Relaxed point defects in AgGaZnSe3 (C2221)

Each is one defect in a periodic cell, named by the atoms that it adds and removes. Nearby atoms may have rearranged, and its site needn't be the most stable one. Unless it was free, the lattice is the bulk crystal's, which may come from another functional.

Se in place of one Zn atom (Ag8Ga8Se25Zn7, charge +2), relaxed in r2SCAN+rVV10:
48
Lattice="8.3294 -2.9675 -5.7649 8.3294 -2.9675 5.7649 -8.3294 -8.9026 0" pbc="T T T"
Se 5.5 -7.35 -4.476
Se 8.32 -4.578 -4.342
Se 2.857 -10.277 -4.171
Zn 4.319 -5.843 -2.982
Zn 4.171 -11.915 -2.921
Ga 1.353 -8.923 -2.882
Ag 6.897 -8.864 -2.912
Ga 9.714 -5.921 -2.914
Ag 6.888 -2.962 -2.868
Se 2.75 -7.297 -1.662
Se 11.147 -4.513 -1.572
Se 8.378 -7.307 -1.459
Se -0.048 -4.325 -1.496
Se 2.803 -1.558 -1.542
Se 5.601 -10.49 -1.372
Se 0.013 -10.257 -1.417
Se -2.845 -7.505 -1.3
Se 5.488 -4.507 -1.324
Ga 7.012 -5.893 -0.115
Zn 12.432 -5.944 -0.054
Ag 1.449 -11.904 0.023
Ga -1.393 -8.915 0.011
Se 3.995 -8.924 -0.03
Ag 9.852 -8.909 -0.014
Zn -4.223 -5.931 -0.002
Ag 1.379 -5.86 0.038
Ga -1.38 -2.962 -0.019
Zn 4.108 -2.95 0.005
Ga 6.99 -11.924 0.094
Ag -6.844 -8.881 0.054
Se 5.481 -13.317 1.307
Se -2.831 -10.325 1.328
Se 5.549 -7.364 1.295
Se 8.367 -10.495 1.429
Se -0.005 -7.554 1.436
Se 11.172 -7.323 1.538
Se 8.291 -4.601 1.45
Se 2.835 -4.363 1.539
Se 2.755 -10.464 1.729
Ag 6.849 -8.957 2.884
Ga 1.333 -8.862 2.937
Zn 4.156 -5.897 2.886
Ga 9.723 -5.944 2.876
Ag 6.87 -2.965 2.913
Zn 4.307 -11.988 2.974
Se 2.861 -7.504 4.175
Se -0.008 -10.265 4.344
Se 5.485 -4.546 4.417

Se in place of one Zn atom (Ag8Ga8Se25Zn7, charge +1, atomic moments summing to 0.7 μB), relaxed in r2SCAN+rVV10:
48
Lattice="8.3294 -2.9675 -5.7649 8.3294 -2.9675 5.7649 -8.3294 -8.9026 0" pbc="T T T"
Se 5.55 -7.377 -4.443
Se 8.318 -4.597 -4.341
Se 2.898 -10.271 -4.149
Zn 4.338 -5.804 -3.049
Zn 4.22 -11.973 -2.927
Ag 6.853 -9.013 -2.852
Ga 1.355 -8.917 -2.912
Ga 9.678 -5.954 -2.896
Ag 6.938 -2.954 -2.837
Se 2.666 -7.124 -1.758
Se 11.12 -4.532 -1.599
Se -0.115 -4.32 -1.551
Se 8.311 -7.339 -1.464
Se 2.805 -1.607 -1.514
Se 5.524 -10.633 -1.371
Se 0.067 -10.251 -1.404
Se -2.832 -7.531 -1.275
Se 5.502 -4.514 -1.337
Se 4.029 -8.474 -0.17
Ga 7.019 -5.879 -0.087
Ga 6.949 -11.975 -0.002
Ga -1.362 -8.922 0.025
Ag 9.793 -8.917 0.007
Zn -4.191 -5.928 0.008
Zn 12.427 -5.873 -0.031
Ga -1.394 -2.963 -0.02
Zn 4.108 -3.001 0.009
Ag 1.553 -11.852 0.051
Ag -6.8 -8.898 0.106
Ag 1.269 -5.82 0.062
Se -2.812 -10.376 1.297
Se 5.504 -13.337 1.354
Se 8.309 -10.543 1.4
Se 5.493 -7.229 1.354
Se 8.343 -4.571 1.418
Se 0.05 -7.616 1.463
Se 11.157 -7.302 1.5
Se 2.804 -4.388 1.556
Se 2.884 -10.441 1.701
Ag 6.782 -8.989 2.828
Ga 1.422 -8.989 2.912
Ga 9.714 -5.941 2.868
Ag 6.898 -2.988 2.904
Zn 4.257 -11.98 2.981
Zn 4.108 -5.859 2.991
Se 2.838 -7.523 4.216
Se 0.05 -10.335 4.356
Se 5.477 -4.504 4.457

Se in place of one Ga atom (Ag8Ga7Se25Zn8, charge +1), relaxed in r2SCAN+rVV10:
48
Lattice="8.3294 -2.9675 -5.7649 8.3294 -2.9675 5.7649 -8.3294 -8.9026 0" pbc="T T T"
Se 5.505 -7.334 -4.449
Se 8.336 -4.588 -4.346
Se 2.844 -10.309 -4.249
Ga 1.422 -8.897 -2.929
Zn 4.213 -5.938 -2.89
Ga 9.714 -5.927 -2.893
Ag 6.848 -3.013 -2.908
Zn 4.175 -11.8 -2.84
Ag 6.837 -8.84 -2.812
Se 0.128 -10.417 -1.552
Se 2.826 -7.49 -1.575
Se 11.2 -4.542 -1.584
Se 2.816 -1.558 -1.581
Se -2.987 -7.436 -1.415
Se 8.356 -7.271 -1.424
Se 0.004 -4.336 -1.449
Se 5.49 -10.448 -1.302
Se 5.484 -4.537 -1.326
Zn 4.058 -3.008 -0.051
Ga 6.949 -11.871 0.001
Ag -6.872 -8.911 -0.009
Se -1.347 -8.894 -0.017
Zn 4.109 -8.876 -0.011
Zn 12.451 -5.964 -0.009
Zn -4.247 -5.856 0.02
Ag 1.48 -5.925 0.007
Ga 6.945 -5.931 -0.004
Ga -1.373 -2.972 -0.017
Ag 1.522 -11.94 0.05
Ag 9.765 -8.897 0.067
Se 5.503 -13.308 1.29
Se 5.494 -7.346 1.306
Se -2.929 -10.355 1.379
Se 8.321 -4.586 1.444
Se 8.298 -10.522 1.466
Se 2.844 -10.289 1.554
Se 0.059 -7.445 1.57
Se 11.175 -7.339 1.565
Se 2.842 -4.378 1.568
Zn 4.173 -11.941 2.803
Ga 1.435 -8.92 2.944
Ag 6.831 -8.887 2.91
Ga 9.707 -5.95 2.871
Zn 4.232 -5.944 2.873
Ag 6.858 -2.977 2.882
Se 2.819 -7.437 4.22
Se -0.008 -10.257 4.315
Se 5.498 -4.538 4.432

Ag in place of one Se atom (Ag9Ga8Se23Zn8, charge +1), relaxed in r2SCAN+rVV10:
48
Lattice="8.3294 -2.9675 -5.7649 8.3294 -2.9675 5.7649 -8.3294 -8.9026 0" pbc="T T T"
Se 5.489 -7.365 -4.481
Se 8.326 -4.59 -4.316
Se 2.86 -10.313 -4.215
Zn 4.224 -11.903 -2.897
Ga 1.369 -8.888 -2.947
Ag 6.806 -8.942 -2.905
Zn 4.256 -5.975 -2.87
Ga 9.708 -5.952 -2.887
Ag 6.871 -2.959 -2.868
Se 2.829 -7.497 -1.595
Se 11.174 -4.549 -1.577
Se 2.835 -1.549 -1.557
Se 0.056 -10.268 -1.47
Se 8.258 -7.296 -1.469
Se -2.791 -7.543 -1.376
Se 0.083 -4.327 -1.402
Se 5.483 -10.48 -1.311
Se 5.491 -4.527 -1.323
Ag 9.997 -8.668 -0.187
Ag 1.511 -11.895 0.01
Ga 6.958 -11.871 0.018
Ag -6.863 -8.908 0.034
Ga -1.337 -8.935 -0.021
Zn 4.072 -8.947 -0.028
Zn -4.176 -5.991 -0.023
Zn 12.464 -5.955 -0.021
Ga 6.941 -5.907 0.011
Ga -1.368 -2.979 0.006
Zn 4.11 -2.974 -0.006
Ag 1.529 -5.985 0.054
Se 5.499 -13.292 1.311
Se -2.827 -10.313 1.287
Se 5.461 -7.362 1.266
Ag 8.31 -10.226 1.428
Se -0.009 -7.56 1.439
Se 8.327 -4.568 1.445
Se 2.826 -10.309 1.58
Se 11.2 -7.338 1.614
Se 2.856 -4.384 1.581
Zn 4.205 -11.904 2.858
Ga 1.345 -8.927 2.887
Zn 4.194 -5.973 2.902
Ga 9.722 -5.91 2.88
Ag 6.824 -2.974 2.891
Ag 6.688 -8.659 3.073
Se 2.808 -7.543 4.233
Se -0.021 -10.277 4.343
Se 5.497 -4.567 4.438

Ag in place of one Se atom (Ag9Ga8Se23Zn8, charge +3), loosely relaxed in r2SCAN+rVV10:
48
Lattice="8.3294 -2.9675 -5.7649 8.3294 -2.9675 5.7649 -8.3294 -8.9026 0" pbc="T T T"
Se 5.515 -7.396 -4.507
Se 8.259 -4.554 -4.273
Se 2.78 -10.311 -4.22
Ga 1.25 -8.94 -2.973
Zn 4.232 -6.024 -3.014
Zn 4.19 -11.874 -2.941
Ga 9.694 -5.866 -2.883
Ag 6.888 -8.792 -2.824
Ag 6.816 -2.974 -2.775
Se 2.831 -7.552 -1.62
Se 11.169 -4.506 -1.569
Se 2.866 -1.602 -1.579
Se -0.034 -4.271 -1.479
Se 5.542 -10.496 -1.412
Se -0.007 -10.259 -1.408
Se 8.488 -7.348 -1.39
Se -2.897 -7.513 -1.328
Se 5.432 -4.725 -1.192
Zn 3.706 -9.451 -0.344
Ga 7.426 -5.605 -0.254
Ag 10.129 -9.096 -0.121
Ag 1.374 -5.952 -0.084
Ag 1.399 -11.98 0.043
Ga 6.958 -11.865 0
Ag -6.827 -9.033 0.034
Ga -1.411 -8.876 -0.019
Zn -4.234 -5.978 0.024
Zn 12.471 -5.847 0.049
Ga -1.392 -2.953 0.018
Zn 4.143 -2.883 0.031
Ag 4.187 -6.525 0.53
Se 8.365 -10.407 1.333
Se -2.819 -10.297 1.317
Se 5.536 -13.258 1.358
Se -0.064 -7.486 1.422
Se 11.202 -7.368 1.523
Se 2.798 -4.334 1.524
Se 2.764 -10.392 1.593
Se 8.25 -4.545 1.629
Ga 1.307 -8.867 2.79
Zn 4.23 -11.901 2.886
Ga 9.783 -5.989 2.874
Ag 6.901 -2.705 3.014
Ag 7.066 -9.084 3.095
Zn 3.848 -5.461 3.396
Se 3.051 -7.61 3.957
Se 0.148 -10.19 4.416
Se 5.593 -4.362 4.51

Ag in place of one Se atom (Ag9Ga8Se23Zn8, charge -1), relaxed in r2SCAN+rVV10:
48
Lattice="8.3294 -2.9675 -5.7649 8.3294 -2.9675 5.7649 -8.3294 -8.9026 0" pbc="T T T"
Se 5.527 -7.372 -4.477
Se 2.875 -10.278 -4.311
Se 8.296 -4.575 -4.233
Ga 1.67 -8.377 -3.201
Zn 4.158 -11.929 -3.042
Zn 4.285 -5.896 -2.88
Ag 6.878 -8.816 -2.759
Ga 9.68 -6.001 -2.843
Ag 6.922 -2.723 -2.845
Se 0.214 -10.032 -1.595
Se 11.162 -4.57 -1.61
Se 2.838 -1.593 -1.57
Se 5.374 -10.524 -1.503
Se -2.768 -7.563 -1.462
Se 3.082 -7.458 -1.461
Se 5.624 -4.492 -1.377
Se 8.462 -7.422 -1.265
Se 0.149 -4.275 -1.309
Ag 1.411 -11.874 -0.101
Ga -1.272 -8.952 -0.069
Zn -4.182 -5.941 -0.1
Ga 6.905 -11.632 0.046
Zn 4.163 -9.058 -0.016
Ag -6.919 -8.927 -0.002
Zn 12.329 -6.074 0.02
Ga 6.983 -5.973 -0.009
Zn 4.156 -3.033 -0.045
Ga -1.365 -2.937 0.037
Ag 1.523 -6.095 0.057
Ag 9.434 -9.703 0.61
Se 5.396 -13.394 1.173
Se -2.791 -10.349 1.214
Se 5.415 -7.324 1.279
Se 8.332 -4.59 1.448
Se -0.055 -7.563 1.483
Se 11.027 -7.543 1.509
Se 2.804 -10.35 1.564
Se 2.829 -4.385 1.554
Ag 7.539 -10.785 2.28
Zn 4.206 -12.009 2.757
Ga 9.761 -5.972 2.83
Ga 1.338 -8.964 2.909
Zn 4.135 -5.96 2.927
Ag 6.849 -2.956 2.907
Ag 6.598 -8.378 3.228
Se 2.693 -7.463 4.276
Se -0.07 -10.232 4.357
Se 5.484 -4.569 4.428

Ag in place of one Se atom (Ag9Ga8Se23Zn8, charge -3), loosely relaxed in r2SCAN+rVV10:
48
Lattice="8.3294 -2.9675 -5.7649 8.3294 -2.9675 5.7649 -8.3294 -8.9026 0" pbc="T T T"
Se 8.27 -4.317 -4.594
Se 5.578 -7.29 -4.505
Se 3.032 -10.314 -4.268
Ag -0.718 -8.427 -3.306
Ga 1.85 -8.376 -3.281
Ag 6.986 -2.608 -3.025
Ga 9.101 -6.218 -2.95
Zn 4.151 -12.015 -2.831
Zn 4.385 -5.841 -2.829
Ag 7.027 -8.585 -2.747
Se 10.973 -4.656 -1.731
Se 5.426 -10.417 -1.5
Se -2.681 -7.465 -1.497
Se 2.92 -1.624 -1.542
Se 0.221 -10.092 -1.433
Se 3.109 -7.425 -1.448
Se 5.843 -4.535 -1.354
Se -0.015 -4.296 -1.428
Se 8.336 -7.791 -0.651
Ag -6.75 -8.717 -0.169
Zn -4.109 -5.918 -0.097
Ga -1.42 -2.788 -0.092
Ag 1.528 -12.012 -0.014
Zn 4.176 -9.017 0.036
Ga -1.324 -8.908 -0.016
Ag 1.516 -5.951 -0.033
Zn 12.161 -5.98 -0.044
Zn 4.28 -3.129 -0.047
Ga 6.885 -11.584 0.079
Ga 6.907 -6.109 0.218
Ag 9.186 -9.847 0.719
Se 5.264 -13.32 1.13
Se -2.805 -10.325 1.258
Se -0.039 -7.459 1.456
Se 5.261 -7.34 1.502
Se 8.331 -4.614 1.536
Se 2.815 -4.299 1.473
Se 2.772 -10.323 1.594
Se 11.106 -7.518 1.574
Ag 7.312 -8.668 2.359
Zn 4.227 -11.943 2.837
Ga 1.31 -8.882 2.894
Ga 9.79 -5.995 2.897
Zn 3.907 -5.877 2.93
Ag 6.829 -2.965 2.932
Se -0.106 -10.159 4.307
Se 2.628 -7.459 4.371
Se 5.322 -4.513 4.372

Ag in place of one Se atom (Ag9Ga8Se23Zn8, charge +2, atomic moments summing to 0.6 μB), relaxed in r2SCAN+rVV10:
48
Lattice="8.3294 -2.9675 -5.7649 8.3294 -2.9675 5.7649 -8.3294 -8.9026 0" pbc="T T T"
Se 5.48 -7.343 -4.478
Se 8.296 -4.595 -4.302
Se 2.817 -10.305 -4.203
Zn 4.191 -11.893 -2.92
Ga 1.306 -8.935 -2.936
Ag 6.882 -8.853 -2.911
Zn 4.274 -5.88 -2.95
Ag 6.892 -2.927 -2.909
Ga 9.623 -5.908 -2.789
Se 2.882 -7.518 -1.623
Se 11.157 -4.528 -1.562
Se 2.809 -1.538 -1.576
Se 5.544 -10.498 -1.403
Se -0.011 -10.247 -1.419
Se 8.297 -7.333 -1.373
Se 0.022 -4.304 -1.438
Se -2.906 -7.501 -1.311
Se 5.52 -4.519 -1.312
Zn 3.859 -9.285 -0.249
Ag 9.938 -8.937 -0.114
Ag 1.429 -11.918 0.003
Ga 6.95 -11.876 -0.002
Ag -6.88 -8.942 0.046
Ga -1.428 -8.891 -0.004
Ag 1.555 -5.953 -0.002
Zn -4.237 -5.929 0.018
Zn 12.429 -5.907 0.025
Ga -1.389 -2.984 -0.001
Zn 4.132 -2.894 -0.045
Ga 6.915 -6.01 0.116
Ag 4.417 -6.525 0.54
Se 5.487 -13.256 1.317
Se -2.832 -10.323 1.323
Se 8.373 -10.458 1.353
Se -0.021 -7.507 1.386
Se 11.161 -7.348 1.541
Se 8.303 -4.602 1.472
Se 2.792 -10.349 1.589
Se 2.818 -4.302 1.567
Ga 1.336 -8.857 2.821
Zn 4.215 -11.892 2.885
Ga 9.731 -5.939 2.869
Ag 6.97 -2.874 2.885
Ag 7.141 -9.137 3.149
Zn 4.062 -5.636 3.168
Se 2.933 -7.528 4.082
Se 0.071 -10.213 4.35
Se 5.594 -4.408 4.485

Ag in place of one Zn atom (Ag9Ga8Se24Zn7, charge -1), relaxed in r2SCAN+rVV10:
48
Lattice="8.3294 -2.9675 -5.7649 8.3294 -2.9675 5.7649 -8.3294 -8.9026 0" pbc="T T T"
Se 5.511 -7.348 -4.461
Se 8.32 -4.578 -4.305
Se 2.866 -10.29 -4.199
Zn 4.189 -5.919 -2.95
Zn 4.279 -11.907 -2.947
Ag 6.889 -8.913 -2.876
Ga 1.377 -8.839 -2.947
Ga 9.705 -5.944 -2.873
Ag 6.848 -2.96 -2.85
Se 2.72 -7.348 -1.693
Se 11.168 -4.503 -1.618
Se 0.026 -10.226 -1.488
Se 2.837 -1.599 -1.531
Se 5.513 -10.541 -1.409
Se 8.319 -7.278 -1.428
Se 0.005 -4.293 -1.429
Se -2.823 -7.501 -1.302
Se 5.487 -4.563 -1.334
Ga 6.905 -11.898 -0.059
Ag 1.493 -11.832 -0.051
Ga -1.358 -8.918 -0.007
Ag 4.013 -8.876 -0.036
Ag 9.792 -8.917 0.001
Zn -4.215 -5.925 -0.012
Zn 12.417 -5.866 -0.006
Zn 4.11 -3.03 -0.012
Ga -1.386 -2.946 0
Ag -6.819 -8.927 0.059
Ag 1.437 -5.931 0.056
Ga 6.947 -5.926 0.054
Se 5.475 -13.274 1.333
Se -2.812 -10.372 1.263
Se 8.268 -10.523 1.373
Se 5.537 -7.284 1.384
Se 8.37 -4.537 1.419
Se 0.023 -7.604 1.459
Se 11.152 -7.299 1.518
Se 2.837 -4.384 1.59
Se 2.785 -10.415 1.668
Zn 4.197 -11.891 2.937
Ga 1.394 -8.974 2.922
Ag 6.887 -8.908 2.902
Zn 4.263 -5.918 2.906
Ga 9.707 -5.92 2.872
Ag 6.878 -2.98 2.899
Se 2.844 -7.494 4.189
Se 0.016 -10.315 4.37
Se 5.479 -4.487 4.482

Ag in place of one Ga atom (Ag9Ga7Se24Zn8, charge -2), loosely relaxed in r2SCAN+rVV10:
48
Lattice="8.3294 -2.9675 -5.7649 8.3294 -2.9675 5.7649 -8.3294 -8.9026 0" pbc="T T T"
Se 5.521 -7.378 -4.425
Se 8.355 -4.623 -4.36
Se 2.958 -10.316 -4.266
Ga 1.419 -9.028 -2.961
Ag 6.848 -2.994 -2.964
Zn 4.209 -11.974 -2.913
Zn 4.231 -5.952 -2.888
Ga 9.713 -5.955 -2.864
Ag 6.845 -8.915 -2.75
Se 0.13 -10.411 -1.621
Se 2.833 -7.528 -1.641
Se 2.841 -1.544 -1.595
Se 11.142 -4.566 -1.525
Se 0.005 -4.358 -1.48
Se -2.856 -7.453 -1.412
Se 8.295 -7.235 -1.392
Se 5.424 -10.506 -1.299
Se 5.451 -4.485 -1.333
Zn -4.134 -5.954 -0.102
Ag 1.495 -5.991 -0.053
Ag 1.438 -11.889 0.041
Ga 6.933 -11.877 -0.001
Ag -6.828 -8.888 0.02
Ag -1.218 -8.927 -0.008
Zn 4.051 -8.909 -0.017
Ag 9.739 -8.878 0.045
Zn 12.462 -5.956 -0.004
Ga 6.907 -5.856 0.006
Ga -1.362 -3.037 0.01
Zn 4.077 -2.922 0.073
Se 5.445 -13.261 1.309
Se 5.444 -7.307 1.265
Se 8.323 -10.549 1.437
Se -2.89 -10.379 1.357
Se 8.283 -4.554 1.497
Se 2.759 -10.253 1.561
Se 0.082 -7.386 1.58
Se 11.168 -7.338 1.569
Se 2.796 -4.401 1.568
Ag 6.804 -8.88 2.815
Zn 4.191 -11.755 2.873
Ga 1.382 -8.767 2.913
Zn 4.19 -5.935 2.886
Ga 9.714 -5.921 2.888
Ag 6.8 -2.92 2.971
Se 0.029 -10.225 4.338
Se 2.857 -7.43 4.274
Se 5.503 -4.581 4.475

Ag in place of one Ga atom (Ag9Ga7Se24Zn8, charge -1, atomic moments summing to 0.8 μB), loosely relaxed in r2SCAN+rVV10:
48
Lattice="8.3294 -2.9675 -5.7649 8.3294 -2.9675 5.7649 -8.3294 -8.9026 0" pbc="T T T"
Se 5.521 -7.377 -4.434
Se 8.345 -4.617 -4.364
Se 2.946 -10.327 -4.257
Ga 1.442 -8.981 -2.97
Ag 6.854 -3.007 -2.955
Zn 4.202 -11.954 -2.881
Zn 4.229 -5.95 -2.885
Ga 9.693 -5.954 -2.87
Ag 6.852 -8.912 -2.778
Se 0.104 -10.366 -1.644
Se 2.833 -7.514 -1.613
Se 2.838 -1.559 -1.579
Se 11.107 -4.542 -1.526
Se -0.003 -4.336 -1.486
Se -2.845 -7.496 -1.429
Se 8.308 -7.256 -1.391
Se 5.443 -10.493 -1.299
Se 5.468 -4.503 -1.323
Zn -4.117 -5.985 -0.068
Ag 1.474 -5.95 -0.052
Ga 6.934 -11.877 0.006
Ag 1.423 -11.843 0.009
Ag -6.835 -8.892 0.013
Ag -1.222 -8.933 -0.009
Zn 4.073 -8.903 -0.004
Ag 9.779 -8.901 0.023
Ga 6.927 -5.878 0.017
Zn 12.429 -5.94 0.001
Ga -1.38 -3.011 -0.005
Zn 4.09 -2.945 0.067
Se 5.452 -13.274 1.309
Se 5.457 -7.314 1.296
Se 8.329 -10.534 1.434
Se -2.908 -10.353 1.352
Se 8.293 -4.535 1.48
Se 2.769 -10.262 1.563
Se 0.104 -7.399 1.573
Se 11.163 -7.341 1.57
Se 2.798 -4.397 1.576
Ag 6.812 -8.889 2.835
Zn 4.172 -11.815 2.86
Ga 1.383 -8.799 2.933
Zn 4.181 -5.937 2.897
Ga 9.713 -5.912 2.877
Ag 6.797 -2.916 2.948
Se 0.014 -10.238 4.339
Se 2.884 -7.477 4.274
Se 5.478 -4.553 4.466

Zn in place of one Se atom (Ag8Ga8Se23Zn9, charge +2), relaxed in r2SCAN+rVV10:
48
Lattice="8.3294 -2.9675 -5.7649 8.3294 -2.9675 5.7649 -8.3294 -8.9026 0" pbc="T T T"
Se 5.467 -7.351 -4.446
Se 8.227 -4.507 -4.387
Se 2.795 -10.339 -4.228
Zn 4.2 -11.932 -2.96
Ga 1.34 -8.886 -2.979
Ga 9.599 -5.869 -2.959
Ag 6.885 -8.858 -2.855
Zn 4.235 -5.957 -2.852
Ag 6.746 -3.043 -2.791
Ag -0.964 -6.468 -2.438
Se 2.776 -7.507 -1.576
Se 11.121 -4.524 -1.643
Se -0.122 -4.137 -1.591
Se -0.064 -10.223 -1.536
Se 8.338 -7.256 -1.461
Se 2.854 -1.576 -1.52
Se 5.472 -10.488 -1.417
Se -2.909 -7.537 -1.258
Se 5.47 -4.648 -1.207
Zn 3.663 -9.376 -0.34
Ag 1.643 -11.615 -0.173
Ag 9.993 -8.842 -0.226
Ag 1.224 -5.94 -0.183
Ag -6.904 -8.885 -0.058
Ga 6.887 -11.867 -0.023
Ga -1.431 -8.973 0.017
Zn 12.388 -5.844 -0.001
Zn 4.113 -3.023 0.027
Ga -1.532 -2.891 0.023
Ga 7.001 -5.969 0.102
Zn -4.244 -5.94 0.07
Se 8.414 -10.447 1.243
Se 5.494 -13.28 1.33
Se -2.838 -10.403 1.325
Se 8.531 -4.446 1.265
Se -0.072 -7.545 1.403
Se 2.63 -4.399 1.455
Se 11.201 -7.357 1.558
Se 2.864 -10.301 1.681
Zn 6.657 -7.23 2.105
Ga 1.29 -8.881 2.846
Ga 9.814 -5.806 2.757
Ag 7.004 -3.054 2.781
Zn 4.241 -11.946 2.913
Zn 3.676 -5.496 3.298
Se 2.941 -7.597 4.086
Se -0.051 -10.236 4.298
Se 5.472 -4.392 4.404

Zn in place of one Se atom (Ag8Ga8Se23Zn9, charge -2), relaxed in r2SCAN+rVV10:
48
Lattice="8.3294 -2.9675 -5.7649 8.3294 -2.9675 5.7649 -8.3294 -8.9026 0" pbc="T T T"
Se 5.497 -7.363 -4.502
Se 2.962 -10.334 -4.302
Se 8.266 -4.454 -4.324
Zn 4.194 -11.939 -3.005
Ga 1.397 -8.857 -2.986
Ag 6.762 -8.982 -2.862
Ga 9.627 -5.871 -2.92
Zn 4.246 -6.023 -2.828
Ag 6.826 -2.807 -2.8
Se 11.132 -4.532 -1.6
Se 2.872 -1.507 -1.551
Se 2.938 -7.571 -1.51
Se -2.57 -7.397 -1.527
Se 8.25 -7.277 -1.524
Se 5.363 -10.568 -1.394
Se 0.142 -10.331 -1.346
Se 5.522 -4.54 -1.315
Se 0.086 -4.266 -1.302
Zn -4.144 -5.996 -0.154
Ga -1.309 -8.916 -0.087
Ga 6.952 -11.819 0.011
Zn 4.176 -8.969 0.01
Ag -6.889 -8.82 -0.031
Ag 1.558 -6.034 0.028
Ga 6.899 -6 0.049
Zn 12.402 -5.958 -0.03
Zn 4.111 -2.989 -0.03
Ga -1.395 -2.908 0.024
Ag 1.572 -11.911 0.15
Ag 9.324 -8.593 0.443
Se 5.419 -13.331 1.246
Se -2.801 -10.334 1.22
Zn 8.297 -10.605 1.431
Se -0.006 -7.563 1.449
Se 5.369 -7.306 1.405
Se 8.382 -4.691 1.439
Se 11.267 -7.346 1.625
Se 2.795 -4.331 1.58
Se 2.897 -10.275 1.659
Ag 7.415 -8.536 2.459
Ag 6.835 -3.081 2.77
Zn 4.336 -11.875 2.887
Ga 1.343 -8.93 2.944
Ga 9.789 -5.967 2.934
Zn 4.012 -5.983 2.989
Se -0.103 -10.34 4.21
Se 2.607 -7.44 4.399
Se 5.445 -4.556 4.405

Zn in place of one Se atom (Ag8Ga8Se23Zn9, charge -4), loosely relaxed in r2SCAN+rVV10:
48
Lattice="8.3294 -2.9675 -5.7649 8.3294 -2.9675 5.7649 -8.3294 -8.9026 0" pbc="T T T"
Se 5.459 -7.261 -4.479
Se 8.267 -4.315 -4.362
Se 2.722 -10.239 -4.157
Zn 4.117 -11.885 -3.004
Ga 1.3 -8.445 -2.975
Ga 9.663 -5.838 -3.032
Ag 6.8 -8.883 -2.907
Ag 6.652 -2.764 -2.785
Zn 4.371 -5.807 -2.731
Se 8.37 -7.243 -1.682
Se 11.11 -4.489 -1.597
Se 5.333 -10.446 -1.474
Se 0.092 -10.168 -1.467
Se 2.975 -7.455 -1.507
Se 2.874 -1.495 -1.524
Se -0.003 -4.25 -1.286
Se -2.925 -7.534 -1.227
Se 5.72 -4.562 -1.227
Ag 9.811 -8.931 -0.193
Zn 4.278 -3.028 -0.166
Ag -6.901 -8.709 -0.121
Ga 7.049 -11.433 -0.011
Ga -1.351 -8.956 -0.021
Zn 4.072 -8.994 0.031
Ag 1.557 -5.944 0.022
Zn 12.427 -5.865 0.024
Ga -1.39 -2.818 0.049
Ag 1.171 -12.063 0.069
Zn -4.283 -5.949 0.1
Ga 7.768 -7.7 0.918
Se 5.512 -13.152 1.175
Se 5.311 -7.296 1.227
Se -2.798 -10.359 1.312
Se -0.005 -7.535 1.409
Se 8.29 -5.101 1.385
Se 2.722 -10.429 1.52
Zn 8.239 -10.091 1.493
Se 2.901 -4.268 1.49
Se 11.244 -7.356 1.595
Ag 7.067 -3.189 2.67
Zn 4.256 -11.883 2.811
Zn 4.19 -5.896 2.849
Ga 1.34 -8.956 2.85
Ga 9.807 -5.938 2.974
Ag 6.715 -8.86 3.069
Se 2.871 -7.564 4.137
Se -0.162 -10.214 4.193
Se 5.463 -4.461 4.399

Zn in place of one Se atom (Ag8Ga8Se23Zn9, charge +1, atomic moments summing to 0.6 μB), relaxed in r2SCAN+rVV10:
48
Lattice="8.3294 -2.9675 -5.7649 8.3294 -2.9675 5.7649 -8.3294 -8.9026 0" pbc="T T T"
Se 5.474 -7.355 -4.492
Se 8.33 -4.576 -4.38
Se 2.808 -10.308 -4.194
Zn 4.212 -11.943 -2.959
Ga 9.717 -5.944 -2.951
Ga 1.332 -8.863 -2.943
Ag 6.866 -8.912 -2.946
Zn 4.289 -5.971 -2.858
Ag 6.846 -3.045 -2.869
Se 2.786 -7.48 -1.564
Se 11.138 -4.515 -1.606
Se -0.075 -4.188 -1.563
Se -0.036 -10.236 -1.506
Se 8.345 -7.304 -1.545
Se 2.836 -1.56 -1.499
Se 5.479 -10.487 -1.409
Se -2.898 -7.523 -1.277
Se 5.543 -4.616 -1.271
Zn 3.659 -9.363 -0.346
Ag 1.665 -11.613 -0.088
Ag 1.357 -5.826 -0.093
Ga 6.888 -11.885 -0.017
Ga -1.403 -8.936 0.009
Ag -6.903 -8.83 -0.024
Ag 9.822 -8.716 0.016
Ga 7.074 -6.006 0.048
Zn -4.277 -5.937 0.014
Zn 12.397 -5.884 -0.002
Zn 4.155 -3.033 -0.026
Ga -1.454 -2.911 -0.009
Se 5.492 -13.295 1.332
Se 8.326 -10.466 1.32
Se -2.815 -10.383 1.303
Se 8.529 -4.472 1.288
Se 0.003 -7.539 1.371
Se 2.837 -4.426 1.529
Se 11.236 -7.323 1.622
Se 2.911 -10.24 1.722
Zn 5.902 -7.112 1.89
Ga 9.771 -5.833 2.814
Ag 6.936 -3.112 2.797
Zn 4.239 -11.962 2.928
Ga 1.296 -8.859 2.902
Ag 7.086 -9.133 3.122
Zn 4.065 -5.919 3.053
Se -0.086 -10.264 4.277
Se 2.717 -7.498 4.287
Se 5.451 -4.453 4.442
